Relaxed structures from a DFT study of these cases:
- solid Rh(C13H19)(cod) (C13H19 has SMILES C=C(C)[CH-]C1=CCC2CC1C2(C)C); molecular crystal, 4 formula units per primitive cell, hypothetical packing copied from the Ir analogue
- gaseous Rh(C13H19)(cod) (C13H19 has SMILES C=C(C)[CH-]C1=CCC2CC1C2(C)C); 4 formula units per primitive cell, hypothetical packing copied from the Ir analogue

They can include metastable forms, forms that only their symmetry keeps from distorting, and reference structures, such as a clean host or a free molecule. Many lattices were held, and may come from another functional.

The crystal (RhC21H31), relaxed in rev-vdW-DF2 with the lattice free:
{"group": "P2_1", "cell": {"a": 8.325, "b": 24.232, "c": 9.548, "beta": 115.56}, "sites": [["C", "2a", 0.0175, 0.2818, 0.378], ["C", "2a", 0.0176, 0.2049, 0.9941], ["C", "2a", 0.0189, 0.7219, 0.5916], ["C", "2a", 0.0316, 0.3194, 0.5149], ["C", "2a", 0.0445, 0.2603, 0.9633], ["C", "2a", 0.0995, 0.9947, 0.157], ["C", "2a", 0.1037, 0.8022, 0.109], ["C", "2a", 0.1049, 0.2029, 0.5728], ["C", "2a", 0.1115, 0.0532, 0.1826], ["C", "2a", 0.146, 0.5288, 0.4152], ["C", "2a", 0.1537, 0.9687, 0.4583], ["C", "2a", 0.1631, 0.6815, 0.0332], ["C", "2a", 0.1937, 0.5873, 0.6474], ["C", "2a", 0.1975, 0.0251, 0.4886], ["C", "2a", 0.2034, 0.678, 0.3116], ["C", "2a", 0.2039, 0.7363, 0.3376], ["C", "2a", 0.2138, 0.536, 0.589], ["C", "2a", 0.2221, 0.2915, 0.4328], ["C", "2a", 0.2277, 0.2995, 0.599], ["C", "2a", 0.2309, 0.2434, 0.6693], ["C", "2a", 0.2418, 0.9301, 0.3878], ["C", "2a", 0.2523, 0.9545, 0.2434], ["C", "2a", 0.2528, 0.652, 0.1912], ["C", "2a", 0.2584, 0.3455, 0.3683], ["C", "2a", 0.2627, 0.7794, 0.2522], ["C", "2a", 0.2657, 0.1344, 0.8577], ["C", "2a", 0.2686, 0.4068, 0.9959], ["C", "2a", 0.2745, 0.0819, 0.3028], ["C", "2a", 0.2885, 0.487, 0.6813], ["C", "2a", 0.3027, 0.5216, 0.9327], ["C", "2a", 0.3121, 0.9733, 0.8954], ["C", "2a", 0.3288, 0.4789, 0.8391], ["C", "2a", 0.3328, 0.2459, 0.4073], ["C", "2a", 0.3367, 0.5048, 0.0974], ["C", "2a", 0.3445, 0.2334, 0.8265], ["C", "2a", 0.3457, 0.053, 0.4619], ["C", "2a", 0.3517, 0.1846, 0.9169], ["C", "2a", 0.3647, 0.8754, 0.8513], ["C", "2a", 0.3866, 0.4229, 0.9131], ["C", "2a", 0.3936, 0.4442, 0.1317], ["C", "2a", 0.4555, 0.9303, 0.9198], ["C", "2a", 0.4568, 0.1917, 0.0904], ["H", "2a", 0.0004, 0.1944, 0.3243], ["H", "2a", 0.012, 0.982, 0.0383], ["H", "2a", 0.0221, 0.3635, 0.4858], ["H", "2a", 0.0321, 0.0789, 0.0814], ["H", "2a", 0.0481, 0.8381, 0.144], ["H", "2a", 0.0516, 0.5616, 0.3502], ["H", "2a", 0.0533, 0.8102, 0.4266], ["H", "2a", 0.0715, 0.7946, 0.7416], ["H", "2a", 0.0828, 0.4883, 0.374], ["H", "2a", 0.0944, 0.9481, 0.5271], ["H", "2a", 0.1186, 0.6185, 0.562], ["H", "2a", 0.1275, 0.418, 0.9349], ["H", "2a", 0.1319, 0.1828, 0.0808], ["H", "2a", 0.1459, 0.6522, 0.9392], ["H", "2a", 0.1465, 0.8178, 0.021], ["H", "2a", 0.1523, 0.1607, 0.5758], ["H", "2a", 0.1608, 0.7172, 0.6162], ["H", "2a", 0.1624, 0.8918, 0.355], ["H", "2a", 0.164, 0.0449, 0.5755], ["H", "2a", 0.1763, 0.2783, 0.0325], ["H", "2a", 0.1806, 0.3808, 0.3785], ["H", "2a", 0.2082, 0.6086, 0.1765], ["H", "2a", 0.2105, 0.9566, 0.929], ["H", "2a", 0.2187, 0.5124, 0.1197], ["H", "2a", 0.2259, 0.3406, 0.244], ["H", "2a", 0.2297, 0.7481, 0.456], ["H", "2a", 0.2299, 0.6515, 0.4124], ["H", "2a", 0.237, 0.1247, 0.3154], ["H", "2a", 0.2414, 0.1184, 0.7439], ["H", "2a", 0.2445, 0.9846, 0.7718], ["H", "2a", 0.2478, 0.9206, 0.1645], ["H", "2a", 0.2488, 0.7149, 0.0253], ["H", "2a", 0.2596, 0.5318, 0.3847], ["H", "2a", 0.2685, 0.1033, 0.9418], ["H", "2a", 0.2735, 0.8807, 0.7273], ["H", "2a", 0.2778, 0.2359, 0.2828], ["H", "2a", 0.2809, 0.3629, 0.0273], ["H", "2a", 0.2839, 0.6031, 0.7604], ["H", "2a", 0.2846, 0.8613, 0.9112], ["H", "2a", 0.2971, 0.4504, 0.6171], ["H", "2a", 0.3288, 0.3275, 0.6814], ["H", "2a", 0.3297, 0.8138, 0.3321], ["H", "2a", 0.3365, 0.2077, 0.4707], ["H", "2a", 0.353, 0.5629, 0.9287], ["H", "2a", 0.3644, 0.7616, 0.2206], ["H", "2a", 0.3648, 0.0114, 0.9624], ["H", "2a", 0.3761, 0.9179, 0.4764], ["H", "2a", 0.3808, 0.9754, 0.274], ["H", "2a", 0.3816, 0.0848, 0.2632], ["H", "2a", 0.3997, 0.6509, 0.2322], ["H", "2a", 0.4, 0.6868, 0.879], ["H", "2a", 0.4009, 0.3564, 0.4292], ["H", "2a", 0.4037, 0.3931, 0.8332], ["H", "2a", 0.4136, 0.0834, 0.555], ["H", "2a", 0.4188, 0.4327, 0.2513], ["H", "2a", 0.4216, 0.1605, 0.1559], ["H", "2a", 0.4229, 0.2688, 0.8929], ["H", "2a", 0.4401, 0.233, 0.1307], ["H", "2a", 0.4428, 0.5315, 0.1806], ["H", "2a", 0.4476, 0.0222, 0.4719], ["H", "2a", 0.4585, 0.8421, 0.8593], ["H", "2a", 0.4715, 0.2595, 0.4442], ["Rh", "2a", 0.0497, 0.5173, 0.7212], ["Rh", "2a", 0.0605, 0.2088, 0.7844]]}

A free molecule (21 C, 31 H and 1 Rh atoms), relaxed in rev-vdW-DF2:
53
pbc="F F F"
H 2.34 -3.926 -2.186
H 2.092 -3.081 -0.638
H 3.517 -2.716 -1.632
H 3.352 -1.51 -3.787
H 1.786 -1.015 -4.468
H 2.2 -2.739 -4.359
H 1.779 1.582 3.782
H 2.228 2.324 2.218
H 3.32 1.166 3.008
H 0.279 0.031 -3.55
H -0.631 0.213 -2.014
H -3.543 2.111 0.089
H -3.051 1.661 -1.536
H -2.735 0.272 3.422
H -4.073 0.826 2.407
H -0.974 2.721 -1.414
H -1.912 3.808 -0.384
H -2.966 2.887 1.888
H -2.382 2.586 3.518
H -1.545 -2.208 -1.094
H -0.28 -3.418 -0.961
H -0.36 -2.449 -3.287
H 2.288 0.31 -1.95
H 0.558 -0.356 3.846
H 0.61 -1.67 2.566
H -2.28 -0.402 -0.765
H -2.548 -1.153 1.487
H 0.456 2.91 0.501
H -0.168 2.383 2.762
H 0.39 -2.231 0.927
H 2.549 0.938 0.278
C 2.441 -2.956 -1.671
C 2.282 -1.769 -3.841
C 2.259 1.397 2.811
C 0.161 -0.347 -2.527
C -2.683 1.755 -0.501
C -2.967 0.776 2.468
C -1.527 2.77 -0.461
C -2.358 2.192 2.489
C -0.447 -2.333 -1.097
C 0.117 -1.899 -2.458
C 1.512 -0.451 -1.768
C 1.688 -1.873 -2.434
C 0.774 -0.627 2.809
C -2.24 0.38 -0.001
C -2.401 -0.074 1.349
C -0.544 2.486 0.658
C -0.92 2.197 1.99
C 0.212 -1.589 0.064
C 1.869 0.171 0.668
C 1.619 0.228 2.094
C 1.229 -0.638 -0.295
Rh -0.371 0.349 0.978
